Relaxed structures: Pa-3 PdSb2(110) on Fm-3m UN2(110)

1 cell of PdSb2(110) on 3 of UN2(110), with [001] along [1-1-2]; the film is strained by −1.0% and −1.0% in the plane and +1.1% along its normal. The learned potential PET-MAD placed the film on the substrate, for up to three pairs of terminations. DFT then relaxed up to 6 Å on each side of the interface, with the rest of the substrate held and the rest of the film rigid, and the same atoms of each slab alone.

The interface (72 N, 12 Pd, 24 Sb and 36 U atoms), relaxed in r2SCAN+rVV10:
144
Lattice="3.7138 5.2521 0 -7.4276 5.2521 0 0 0 50.4" pbc="T T F"
N 0.009 1.379 7.635
N -3.716 3.874 7.638
N -0.002 3.874 7.638
N -3.705 6.631 7.635
N 0.009 6.631 7.635
N -3.716 9.127 7.638
U -1.848 2.628 7.812
U -5.562 7.88 7.812
U -1.848 7.88 7.812
U -7.425 5.252 9.385
U -3.711 5.252 9.385
U 0.003 5.252 9.385
N -1.85 1.308 9.486
N -5.57 3.945 9.487
N -1.856 3.945 9.487
N 1.858 3.945 9.487
N -5.564 6.56 9.486
N -1.85 6.56 9.486
N 0.003 1.309 11.314
U -1.856 2.626 11.348
N -3.714 3.94 11.315
N 0 3.94 11.315
N -3.711 6.561 11.314
N 0.003 6.561 11.314
U -5.569 7.878 11.348
U -1.856 7.878 11.348
N -3.714 9.192 11.315
U 0 0 13.137
N -1.857 1.313 13.137
N -5.571 3.939 13.137
N -1.857 3.939 13.137
N 1.857 3.939 13.137
U -3.714 5.252 13.137
U 0 5.252 13.137
N -5.571 6.565 13.137
N -1.857 6.565 13.137
N 0 1.313 14.994
U -1.857 2.626 14.994
U 1.857 2.626 14.994
N -3.714 3.939 14.994
N 0 3.939 14.994
N -3.714 6.565 14.994
N 0 6.565 14.994
U -1.857 7.878 14.994
N -3.714 9.191 14.994
U 0 0 16.851
N -1.857 1.313 16.851
N -5.571 3.939 16.851
N -1.857 3.939 16.851
N 1.857 3.939 16.851
U -3.714 5.252 16.851
U 0 5.252 16.851
N -5.571 6.565 16.851
N -1.857 6.565 16.851
N 0 1.313 18.708
U -1.857 2.626 18.708
U 1.857 2.626 18.708
N -3.714 3.939 18.708
N 0 3.939 18.708
N -3.714 6.565 18.708
N 0 6.565 18.708
U -1.857 7.878 18.708
N -3.714 9.191 18.708
U 0 0 20.564
N -1.857 1.313 20.564
N -5.571 3.939 20.564
N -1.857 3.939 20.564
N 1.857 3.939 20.564
U -3.714 5.252 20.564
U 0 5.252 20.564
N -5.571 6.565 20.564
N -1.857 6.565 20.564
N 0 1.313 22.422
U -1.857 2.626 22.422
U 1.857 2.626 22.422
N -3.714 3.939 22.422
N 0 3.939 22.422
N -3.714 6.565 22.422
N 0 6.565 22.422
U -1.857 7.878 22.422
N -3.714 9.191 22.422
U -0.002 5.253 24.245
N -1.849 1.325 24.282
N -1.86 3.935 24.265
N -5.547 3.951 24.305
N 1.837 3.959 24.294
U -3.71 5.249 24.265
U 3.713 5.251 24.252
N -5.574 6.59 24.294
N -1.859 6.565 24.331
U -1.846 2.626 26.118
U 1.847 2.625 26.114
N -3.719 9.167 26.125
N -0.01 1.293 26.177
N -3.642 3.949 26.178
N -0.082 3.952 26.155
N -3.765 6.557 26.204
N 0.079 6.57 26.187
U -1.849 7.882 26.163
N 1.823 3.945 27.919
U -3.711 5.262 27.907
U -0.025 5.272 27.877
U -3.679 10.453 27.878
N -5.557 3.981 27.96
N -1.821 6.511 27.991
N -1.862 3.972 28.184
N -5.614 6.529 28.193
N 1.916 6.505 28.203
Pd -2.138 7.903 29.679
Sb -1.466 2.717 29.781
Sb 1.611 2.693 29.755
Pd 1.623 5.432 30.316
Sb -3.406 5.921 31.018
Sb -3.278 9.893 31.058
Pd -2.145 3.884 32.211
Sb -0.831 7.848 32.154
Pd -5.693 6.583 32.281
Sb 0.141 5.203 32.356
Sb -0.676 1.919 33.367
Sb -4.359 8.581 33.374
Sb -2.517 5.229 34.54
Pd -2.082 7.883 34.549
Pd 1.642 5.249 34.574
Sb -5.33 5.252 34.594
Sb 0.239 3.282 35.72
Sb 0.239 7.217 35.711
Pd -2.083 3.932 36.875
Sb 3.007 5.263 36.881
Pd -5.795 6.563 36.874
Sb -3.451 7.857 36.876
Sb -4.39 4.636 38.113
Sb -0.74 5.932 38.051
Sb 1.156 2.62 39.105
Sb -1.679 2.593 39.174
Pd 1.608 5.23 39.153
Pd -2.086 7.92 39.255
Sb -3.525 5.987 40.473
Sb -3.537 9.848 40.586
Pd -2.074 3.948 41.368
Pd -5.875 6.724 41.417
Sb 0.225 5.283 41.459
Sb -0.757 8.129 41.62
Sb -0.493 2.392 42.736
Sb 2.273 3.683 42.89

The strained slab of Pa-3 PdSb2(110) alone (12 Pd and 24 Sb atoms), relaxed in r2SCAN+rVV10:
36
Lattice="3.7138 5.2521 0 -7.4276 5.2521 0 0 0 26.88" pbc="T T F"
Sb -1.901 2.687 6.959
Sb 0.938 2.865 7.235
Pd 1.702 5.344 7.174
Pd -2.013 7.79 7.225
Sb -3.522 5.781 7.918
Sb -3.299 9.926 7.926
Pd -2.113 3.955 9.338
Sb 0.232 5.234 9.309
Pd -5.752 6.61 9.3
Sb -0.694 7.902 9.389
Sb -4.308 8.616 10.309
Sb -0.684 1.958 10.46
Pd 1.66 5.248 11.6
Sb -5.32 5.32 11.615
Sb -2.517 5.285 11.624
Pd -2.071 7.93 11.634
Sb 0.256 3.304 12.778
Sb 0.256 7.24 12.769
Pd -2.066 3.954 13.933
Sb 3.025 5.286 13.94
Pd -5.778 6.585 13.933
Sb -3.434 7.88 13.935
Sb -0.723 5.955 15.109
Sb -4.373 4.659 15.171
Sb -1.662 2.615 16.233
Sb 1.173 2.643 16.163
Pd 1.625 5.253 16.211
Pd -2.069 7.943 16.314
Sb -3.508 6.01 17.531
Sb -3.52 9.87 17.645
Pd -2.057 3.971 18.427
Sb 0.242 5.306 18.517
Pd -5.857 6.747 18.476
Sb -0.74 8.151 18.679
Sb -0.476 2.414 19.794
Sb 2.29 3.706 19.949

The interface (72 N, 12 Pd, 24 Sb and 36 U atoms), relaxed in r2SCAN+rVV10:
144
Lattice="3.7138 5.2521 0 -7.4276 5.2521 0 0 0 48" pbc="T T F"
N 0.009 1.379 6.609
N -3.716 3.874 6.612
N -0.002 3.874 6.612
N -3.705 6.631 6.609
N 0.009 6.631 6.609
N -3.716 9.127 6.612
U -1.848 2.628 6.785
U -5.562 7.88 6.785
U -1.848 7.88 6.785
U -7.425 5.252 8.359
U -3.711 5.252 8.359
U 0.003 5.252 8.359
N -1.85 1.308 8.46
N -5.57 3.945 8.461
N -1.856 3.945 8.461
N 1.858 3.945 8.461
N -5.564 6.56 8.46
N -1.85 6.56 8.46
N 0.003 1.309 10.288
U -1.856 2.626 10.322
N -3.714 3.94 10.288
N 0 3.94 10.288
N -3.711 6.561 10.288
N 0.003 6.561 10.288
U -5.569 7.878 10.322
U -1.856 7.878 10.322
N -3.714 9.192 10.288
U 0 0 12.111
N -1.857 1.313 12.111
N -5.571 3.939 12.111
N -1.857 3.939 12.111
N 1.857 3.939 12.111
U -3.714 5.252 12.111
U 0 5.252 12.111
N -5.571 6.565 12.111
N -1.857 6.565 12.111
N 0 1.313 13.968
U -1.857 2.626 13.968
U 1.857 2.626 13.968
N -3.714 3.939 13.968
N 0 3.939 13.968
N -3.714 6.565 13.968
N 0 6.565 13.968
U -1.857 7.878 13.968
N -3.714 9.191 13.968
U 0 0 15.825
N -1.857 1.313 15.825
N -5.571 3.939 15.825
N -1.857 3.939 15.825
N 1.857 3.939 15.825
U -3.714 5.252 15.825
U 0 5.252 15.825
N -5.571 6.565 15.825
N -1.857 6.565 15.825
N 0 1.313 17.681
U -1.857 2.626 17.681
U 1.857 2.626 17.681
N -3.714 3.939 17.681
N 0 3.939 17.681
N -3.714 6.565 17.681
N 0 6.565 17.681
U -1.857 7.878 17.681
N -3.714 9.191 17.681
U 0 0 19.538
N -1.857 1.313 19.538
N -5.571 3.939 19.538
N -1.857 3.939 19.538
N 1.857 3.939 19.538
U -3.714 5.252 19.538
U 0 5.252 19.538
N -5.571 6.565 19.538
N -1.857 6.565 19.538
N 0 1.313 21.395
U -1.857 2.626 21.395
U 1.857 2.626 21.395
N -3.714 3.939 21.395
N 0 3.939 21.395
N -3.714 6.565 21.395
N 0 6.565 21.395
U -1.857 7.878 21.395
N -3.714 9.191 21.395
U -3.713 5.252 23.235
U -0.006 5.253 23.241
N -5.543 6.575 23.247
U -3.711 10.497 23.215
N -1.83 3.936 23.274
N 1.829 3.938 23.253
N -5.559 3.961 23.276
N -1.862 6.581 23.282
N 1.822 6.563 23.276
N 0.026 1.294 25.065
U -1.859 2.619 25.09
U 1.853 2.621 25.078
N -3.682 3.916 25.124
U -1.854 7.888 25.14
N -3.752 9.161 25.084
N 0.02 3.938 25.187
N -3.723 6.53 25.177
N -0.039 6.535 25.203
U -3.683 10.475 26.832
N -5.573 4.047 26.857
U -3.741 5.243 26.886
U -0.028 5.219 26.911
N 1.93 6.5 26.95
N -1.871 3.972 27.003
N -5.646 6.571 27.018
N 1.921 3.967 27.061
N -1.893 6.547 27.168
Sb -2.162 2.478 28.585
Sb -5.511 7.828 28.679
Sb -1.713 7.038 29.336
Sb -6.303 4.556 29.792
Pd -0.18 3.498 29.935
Pd -4.023 5.951 29.909
Sb 1.254 5.532 30.833
Sb -2.562 4.131 31.095
Sb 0.276 2.164 32.222
Sb -4.325 7.37 32.21
Pd -0.16 7.362 32.183
Pd -3.909 10.004 32.151
Sb -5.295 4.097 33.332
Sb -1.554 5.452 33.361
Sb -2.53 2.154 34.509
Pd -0.191 3.453 34.502
Sb 2.153 4.748 34.504
Pd -3.907 6.074 34.502
Sb -6.229 6.729 35.654
Sb -2.511 8.038 35.672
Sb -3.443 4.741 36.81
Sb -0.627 4.704 36.833
Pd -0.185 7.354 36.803
Pd -3.916 10.032 36.831
Sb -5.28 8.046 37.993
Sb -1.68 1.392 38.121
Pd -0.221 3.384 39.118
Sb -6.188 4.867 39.11
Pd -3.816 6.07 39.084
Sb -1.547 7.422 39.091
Sb 1.049 5.308 40.502
Sb -2.342 4.335 40.561
Sb 0.38 1.847 41.249
Pd -0.105 7.524 41.188
Pd -3.97 9.795 41.197
Sb -4.17 7.209 41.529

The strained slab of Pa-3 PdSb2(110) alone (12 Pd and 24 Sb atoms), relaxed in r2SCAN+rVV10:
36
Lattice="3.7138 5.2521 0 -7.4276 5.2521 0 0 0 26.88" pbc="T T F"
Sb -0.908 1.06 6.916
Sb -5.593 7.471 7.046
Sb -6.302 4.649 8.316
Sb -1.583 7.025 8.282
Pd -0.121 3.269 8.404
Pd -3.982 5.978 8.46
Sb 1.265 5.372 9.276
Sb -2.493 3.948 9.35
Pd -0.231 7.312 10.579
Sb -4.292 7.414 10.631
Sb 0.316 2.119 10.707
Pd -3.875 10.019 10.656
Sb -1.619 5.328 11.687
Sb -5.266 4.064 11.793
Sb -2.529 2.124 12.937
Pd -0.19 3.424 12.93
Sb 2.154 4.718 12.932
Pd -3.906 6.045 12.93
Sb -6.228 6.699 14.082
Sb -2.51 8.008 14.1
Sb -3.442 4.712 15.239
Pd -0.184 7.324 15.231
Sb -0.627 4.675 15.261
Pd -3.915 10.002 15.259
Sb -5.279 8.016 16.422
Sb -1.679 1.363 16.549
Pd -0.22 3.354 17.546
Sb -6.187 4.838 17.538
Pd -3.815 6.04 17.512
Sb -1.546 7.392 17.519
Sb 1.05 5.278 18.93
Sb -2.341 4.306 18.99
Pd -0.104 7.494 19.616
Pd -3.969 9.765 19.625
Sb 0.381 1.817 19.678
Sb -4.169 7.179 19.958

The interface (72 N, 12 Pd, 24 Sb and 36 U atoms), relaxed in r2SCAN+rVV10:
144
Lattice="3.7138 5.2521 0 -7.4276 5.2521 0 0 0 50.4" pbc="T T F"
N 0.009 1.379 7.477
N -3.716 3.874 7.48
N -0.002 3.874 7.48
N -3.705 6.631 7.477
N 0.009 6.631 7.477
N -3.716 9.127 7.48
U -1.848 2.628 7.654
U -5.562 7.88 7.654
U -1.848 7.88 7.654
U -7.425 5.252 9.227
U -3.711 5.252 9.227
U 0.003 5.252 9.227
N -1.85 1.308 9.328
N -5.57 3.945 9.329
N -1.856 3.945 9.329
N 1.858 3.945 9.329
N -5.564 6.56 9.328
N -1.85 6.56 9.328
N 0.003 1.309 11.156
U -1.856 2.626 11.19
N -3.714 3.94 11.157
N 0 3.94 11.157
N -3.711 6.561 11.156
N 0.003 6.561 11.156
U -5.569 7.878 11.19
U -1.856 7.878 11.19
N -3.714 9.192 11.157
U 0 0 12.979
N -1.857 1.313 12.979
N -5.571 3.939 12.979
N -1.857 3.939 12.979
N 1.857 3.939 12.979
U -3.714 5.252 12.979
U 0 5.252 12.979
N -5.571 6.565 12.979
N -1.857 6.565 12.979
N 0 1.313 14.836
U -1.857 2.626 14.836
U 1.857 2.626 14.836
N -3.714 3.939 14.836
N 0 3.939 14.836
N -3.714 6.565 14.836
N 0 6.565 14.836
U -1.857 7.878 14.836
N -3.714 9.191 14.836
U 0 0 16.693
N -1.857 1.313 16.693
N -5.571 3.939 16.693
N -1.857 3.939 16.693
N 1.857 3.939 16.693
U -3.714 5.252 16.693
U 0 5.252 16.693
N -5.571 6.565 16.693
N -1.857 6.565 16.693
N 0 1.313 18.55
U -1.857 2.626 18.55
U 1.857 2.626 18.55
N -3.714 3.939 18.55
N 0 3.939 18.55
N -3.714 6.565 18.55
N 0 6.565 18.55
U -1.857 7.878 18.55
N -3.714 9.191 18.55
U 0 0 20.407
N -1.857 1.313 20.407
N -5.571 3.939 20.407
N -1.857 3.939 20.407
N 1.857 3.939 20.407
U -3.714 5.252 20.407
U 0 5.252 20.407
N -5.571 6.565 20.407
N -1.857 6.565 20.407
N 0 1.313 22.264
U -1.857 2.626 22.264
U 1.857 2.626 22.264
N -3.714 3.939 22.264
N 0 3.939 22.264
N -3.714 6.565 22.264
N 0 6.565 22.264
U -1.857 7.878 22.264
N -3.714 9.191 22.264
N -1.852 1.317 24.108
N -1.873 3.935 24.125
U -3.712 5.248 24.097
U 0.007 5.245 24.096
U 3.709 5.246 24.099
N -1.846 6.551 24.135
N -1.847 9.17 24.122
N 1.86 3.939 24.158
N -5.576 6.551 24.162
N -0.06 1.3 26.005
U -1.863 2.624 25.966
N -0.055 3.924 25.999
N -3.724 3.952 26.015
N 0.058 6.547 25.989
N -3.672 6.571 26.008
U -5.575 7.857 26.023
U -1.838 7.861 25.956
N -3.673 9.193 26.002
U 0.02 5.222 27.742
U -3.719 5.268 27.743
U -3.702 10.491 27.709
N 1.805 3.986 27.818
N -5.561 6.458 27.768
N -1.789 6.524 27.833
N -5.552 3.946 27.927
N -1.878 3.962 27.937
N 1.845 6.529 27.97
Sb -2.323 7.897 29.495
Sb -1.525 2.604 29.561
Pd 1.12 3.224 30.049
Sb 3.174 4.762 30.743
Pd -2.751 5.593 30.676
Sb -0.242 5.144 31.349
Sb -4.146 3.601 31.463
Sb -5.993 7.098 32.463
Pd 1.064 6.993 32.687
Sb -3.176 7.029 32.825
Pd -2.667 9.651 32.792
Sb -1.175 3.729 33.716
Sb 2.418 5.053 33.906
Pd 1.103 3.066 35.014
Sb -4.954 4.389 35.008
Pd -2.612 5.688 35.013
Sb -0.268 6.989 35.014
Sb -0.283 1.096 36.175
Sb -4.001 7.66 36.167
Sb -2.167 4.394 37.332
Sb 0.662 4.367 37.337
Pd 1.107 7.005 37.33
Pd -2.61 9.628 37.33
Sb -4.863 6.292 38.504
Sb -1.176 7.683 38.597
Sb -1.176 1.733 39.546
Pd 1.121 3.027 39.572
Sb -4.006 9.548 39.641
Pd -2.562 5.664 39.728
Sb -3.868 3.676 40.993
Sb -0.23 4.983 40.991
Pd -2.381 1.707 41.831
Sb -5.946 6.875 41.84
Pd -2.585 9.507 41.781
Sb -3.005 6.958 42.09
Sb -0.599 3.135 43.155

The strained slab of Pa-3 PdSb2(110) alone (12 Pd and 24 Sb atoms), relaxed in r2SCAN+rVV10:
36
Lattice="3.7138 5.2521 0 -7.4276 5.2521 0 0 0 28" pbc="T T F"
Sb -1.808 7.983 7.037
Sb -1.129 1.763 8.153
Sb -3.944 9.468 8.291
Pd 1.131 3.023 8.397
Pd -2.643 5.812 8.362
Sb -0.266 5.083 9.19
Sb -3.969 3.672 9.257
Sb -5.881 6.872 10.506
Pd 1.175 6.936 10.47
Sb -3.07 6.944 10.645
Pd -2.583 9.528 10.588
Sb -1.12 3.685 11.568
Sb 2.502 4.957 11.687
Pd 1.161 2.967 12.843
Sb -4.896 4.29 12.837
Pd -2.555 5.588 12.842
Sb -0.21 6.889 12.843
Sb -0.226 0.996 14.005
Sb -3.943 7.56 13.996
Sb -2.109 4.295 15.161
Sb 0.72 4.267 15.166
Pd 1.165 6.905 15.159
Pd -2.553 9.528 15.159
Sb -4.805 6.192 16.333
Sb -1.118 7.583 16.426
Sb -1.118 1.633 17.375
Pd 1.179 2.928 17.401
Sb -3.948 9.449 17.47
Pd -2.504 5.565 17.557
Sb -3.81 3.577 18.823
Sb -0.172 4.884 18.82
Pd -2.527 9.408 19.61
Sb -5.888 6.775 19.669
Pd 1.391 6.859 19.66
Sb -2.947 6.858 19.919
Sb -0.541 3.035 20.984
